Relaxed surfaces of LuTaO4 (P2/c)

Miller indices refer to the conventional cell with roughly a = 5.1 Å, b = 5.4 Å, c = 5.2 Å, beta = 96.1°. A slab's termination, or an adsorbate's site, needn't be the most stable one. Unless it was free, the lattice is the bulk crystal's, which may come from another functional.

A (11-1) slab (8 Lu, 32 O and 8 Ta atoms), relaxed in r2SCAN:
48
Lattice="6.8815 0 0 -3.3076 6.637 0 0 0 26.7072" pbc="T T F"
O -2.699 6.138 7.506
O -0.398 3.441 7.803
O 1.125 5.833 7.918
O 2.454 2.993 8.231
Ta 6.199 0.204 8.627
O 4.779 1.594 8.638
Lu 4.504 3.832 8.64
Lu 2.733 0.707 8.742
Ta 0.992 4.114 8.746
O 0.663 1.151 9.569
O -0.757 5.272 9.693
O 2.83 5.274 9.703
O 0.897 3.672 10.701
O 4.486 3.512 10.841
O 2.996 1.168 10.903
O 5.724 0.706 11.538
Ta -0.765 4.759 11.592
Lu 0.913 1.615 11.716
Lu 2.675 5.058 11.886
Ta 4.368 1.903 11.965
O -2.143 5.948 12.017
O 0.625 5.532 12.601
O -0.869 3.107 12.709
O 2.641 2.999 12.822
O 4.24 1.438 13.886
O 0.869 1.329 13.998
O 2.949 5.541 14.106
Ta 2.514 2.534 14.743
O -1.165 5.125 14.69
Lu 0.899 6.016 14.821
Lu -0.913 2.822 14.991
Ta -2.542 6.314 15.115
O 1.157 3.731 15.169
O 3.885 3.269 15.805
O 2.395 0.925 15.866
O 5.984 0.765 16.006
O -2.551 5.801 17.014
O 0.744 5.8 17.004
O -0.663 3.285 17.138
Ta 5.889 0.322 17.961
Lu 4.148 3.73 17.965
Lu 2.378 0.605 18.067
O 2.102 2.842 18.069
Ta 0.682 4.232 18.08
O 4.428 1.443 18.476
O 2.448 5.24 18.79
O 0.398 0.995 18.904
O -0.608 4.936 19.201
